Relaxed point defects in ZnTa2O6 (Pbcn)

Each is one defect in a periodic cell, named by the atoms that it adds and removes. Nearby atoms may have rearranged, and its site needn't be the most stable one. Unless it was free, the lattice is the bulk crystal's, which may come from another functional.

One interstitial Ag atom (AgO96Ta32Zn16, charge +2, atomic moments summing to 0.9 μB), loosely relaxed in r2SCAN:
145
Lattice="0 0 -10.118 9.4142 0 -5.059 0 -17.1189 0" pbc="T T T"
Ta 9.413 -3.813 -13.91
O 8.106 -16.548 -13.082
O 8.146 -10.747 -13.136
O 8.333 -2.243 -13.114
O 8.307 -13.497 -13.042
O 8.38 -7.954 -13.01
O 8.185 -4.987 -13.019
O 5.931 -12.128 -12.286
O 5.722 -9.137 -12.298
O 5.837 -3.599 -12.289
O 6.031 -0.655 -12.293
O 5.975 -6.334 -12.16
O 5.799 -14.917 -12.138
Ta 7.081 -16.226 -11.512
Ta 2.359 -16.214 -11.381
Ta 4.705 -13.333 -11.425
Zn 7.086 -10.217 -11.442
Ta 4.7 -7.578 -11.404
Ta 9.402 -7.585 -11.403
Ta 7.057 -4.79 -11.376
Zn 4.68 -1.806 -11.375
O 8.386 -14.971 -10.793
O 3.609 -14.904 -10.652
O 3.437 -6.332 -10.621
O 8.144 -6.341 -10.611
O 3.478 -12.157 -10.504
O 8.208 -12.173 -10.468
O 3.647 -9.137 -10.495
O 8.391 -9.135 -10.472
O 3.587 -3.591 -10.493
O 8.293 -3.586 -10.486
O 3.391 -0.613 -10.463
O 8.055 -0.6 -10.48
O 5.837 -13.374 -9.772
O 5.715 -7.918 -9.763
O 1.327 -16.54 -9.744
O 5.976 -16.476 -9.745
O 1.122 -13.526 -9.721
O 5.975 -10.649 -9.665
O 1.043 -7.954 -9.742
O 1.235 -4.986 -9.74
O 5.937 -4.956 -9.747
O 1.278 -10.783 -9.622
O 1.066 -2.239 -9.64
O 5.788 -2.208 -9.634
Zn 4.423 -15.388 -8.913
Zn 0.041 -15.345 -8.856
Ag 7.075 -14.871 -8.857
Ta 7.06 -12.026 -8.854
Ta 0.029 -9.522 -8.857
Zn 2.341 -6.776 -8.862
Zn 7.06 -6.814 -8.855
Ta 7.062 -1.038 -8.855
Ta 2.382 -12.331 -8.85
Ta 4.636 -9.431 -8.849
Ta 4.689 -3.797 -8.844
Ta 2.314 -1.013 -8.843
O 3.45 -10.778 -8.096
O 3.617 -2.239 -8.089
O 8.333 -2.21 -8.074
O 8.155 -16.485 -7.958
O 3.61 -13.57 -7.988
O 8.145 -10.648 -8.043
O 3.475 -4.991 -7.969
O 8.183 -4.958 -7.963
O 3.383 -16.604 -7.917
O 8.285 -13.371 -7.933
O 3.648 -7.938 -7.947
O 8.405 -7.918 -7.947
O 1.258 -12.158 -7.207
O 5.913 -12.172 -7.239
O 1.037 -9.158 -7.221
O 5.729 -9.135 -7.238
O 1.128 -3.602 -7.223
O 5.828 -3.587 -7.223
O 1.301 -0.634 -7.227
O 6.065 -0.599 -7.233
O 1.133 -14.907 -7.122
O 1.266 -6.34 -7.094
O 5.976 -6.341 -7.098
O 5.729 -14.974 -6.934
Zn 4.704 -1.776 -6.357
Ta 2.354 -16.168 -6.326
Ta 0.004 -13.352 -6.344
Ta 4.703 -13.351 -6.303
Zn 2.351 -10.318 -6.325
Zn 7.033 -10.22 -6.266
Ta 4.718 -7.585 -6.306
Ta 2.353 -4.795 -6.326
Ta 7.064 -4.79 -6.333
Zn 0.004 -1.778 -6.294
Ta 7.038 -16.224 -6.202
O 8.318 -14.914 -5.576
O 3.44 -6.34 -5.556
O 3.575 -14.908 -5.528
O 8.145 -6.335 -5.55
O 3.447 -12.161 -5.44
O 8.189 -12.125 -5.422
O 3.668 -9.159 -5.43
O 8.397 -9.136 -5.412
O 3.578 -3.603 -5.426
O 8.283 -3.6 -5.42
O 8.087 -0.654 -5.421
O 3.406 -0.634 -5.423
O 1.322 -16.607 -4.736
O 1.095 -13.576 -4.657
O 5.818 -13.501 -4.67
O 5.74 -7.955 -4.7
O 1.058 -7.939 -4.705
O 1.232 -4.992 -4.682
O 5.936 -4.988 -4.69
O 6.015 -16.548 -4.632
O 1.256 -10.78 -4.554
O 5.972 -10.749 -4.572
O 1.09 -2.24 -4.561
O 5.787 -2.244 -4.597
Zn 4.668 -15.347 -3.795
Ta 2.323 -12.333 -3.798
Ta 7.061 -12.302 -3.794
Ta 4.675 -9.523 -3.794
Ta 0.069 -9.433 -3.802
Zn 2.363 -6.777 -3.79
Zn 7.059 -6.809 -3.796
Ta 0.018 -3.798 -3.805
Ta 4.708 -3.814 -3.8
Ta 7.061 -1.072 -3.798
Ta 2.393 -1.015 -3.807
Zn 0.304 -15.402 -3.715
O 3.426 -10.783 -3.029
O 3.641 -2.239 -3.01
O 3.379 -16.538 -2.907
O 3.582 -13.525 -2.925
O 3.662 -7.953 -2.909
O 3.472 -4.986 -2.91
O 1.058 -9.137 -2.156
O 1.12 -3.591 -2.157
O 1.319 -0.611 -2.187
O 1.227 -12.155 -2.144
O 1.105 -14.901 -1.986
O 1.269 -6.332 -2.029
Zn 2.352 -10.325 -1.266
Ta 2.353 -4.789 -1.266
Zn 0.029 -1.801 -1.276
Ta 0.003 -13.33 -1.221
Ta 0.005 -7.578 -1.248
